Relaxed surfaces of ThIr (Cmcm)

Miller indices refer to the conventional cell with roughly a = 3.9 Å, b = 11.1 Å, c = 4.3 Å. A slab's termination, or an adsorbate's site, needn't be the most stable one. Unless it was free, the lattice is the bulk crystal's, which may come from another functional.

A (001) slab (8 Ir and 8 Th atoms), relaxed in RPBE:
16
Lattice="6.0836 0 0 2.5666 7.4747 0 0 0 24.0773" pbc="T T F"
Th 5.84 4.307 8.109
Ir 3.176 5.067 8.053
Ir 6.851 6.066 9.898
Th 3.96 6.926 9.921
Ir 5.712 2.259 9.962
Th 2.797 3.235 9.994
Ir 1.682 1.49 11.99
Th 5.865 4.285 11.982
Th 4.581 0.548 12.095
Ir 2.965 5.227 12.088
Ir 6.995 5.996 14.116
Th 4.08 6.972 14.083
Ir 5.567 2.329 14.179
Th 2.677 3.189 14.156
Th 4.557 0.57 15.968
Ir 1.893 1.33 16.024

A (001) slab with C added as an adsorbate (1 C, 8 Ir and 8 Th atoms), relaxed in RPBE with the first 10 atoms held:
17
Lattice="6.0836 0 0 2.5666 7.4747 0 0 0 24.0773" pbc="T T F"
Ir 3.176 5.067 6.803
Th 5.84 4.307 6.859
Ir 6.851 6.066 8.648
Ir 5.712 2.259 8.712
Th 2.797 3.235 8.744
Th 3.96 6.926 8.671
Ir 1.682 1.49 10.74
Th 5.865 4.285 10.732
Th 4.581 0.548 10.845
Ir 2.965 5.227 10.838
Th 4.081 7.007 12.885
Th 2.763 3.156 12.963
Ir 5.685 2.403 13.097
Ir 7.029 5.893 13.056
C 6.272 4.205 13.478
Th 4.564 0.526 14.927
Ir 1.965 1.298 14.875

A (001) slab with C added as an adsorbate (1 C, 8 Ir and 8 Th atoms), relaxed in RPBE with the first 10 atoms held:
17
Lattice="6.0836 0 0 2.5666 7.4747 0 0 0 24.0773" pbc="T T F"
Ir 3.176 5.067 6.803
Th 5.84 4.307 6.859
Ir 6.851 6.066 8.648
Ir 5.712 2.259 8.712
Th 2.797 3.235 8.744
Th 3.96 6.926 8.671
Ir 1.682 1.49 10.74
Th 5.865 4.285 10.732
Th 4.581 0.548 10.845
Ir 2.965 5.227 10.838
Th 4.063 6.901 12.91
Th 2.851 3.338 13.014
Ir 6.833 5.723 13.097
Ir 5.792 2.668 13.237
C 5.2 4.556 13.473
Th 4.565 0.535 14.763
Ir 1.954 1.375 14.756
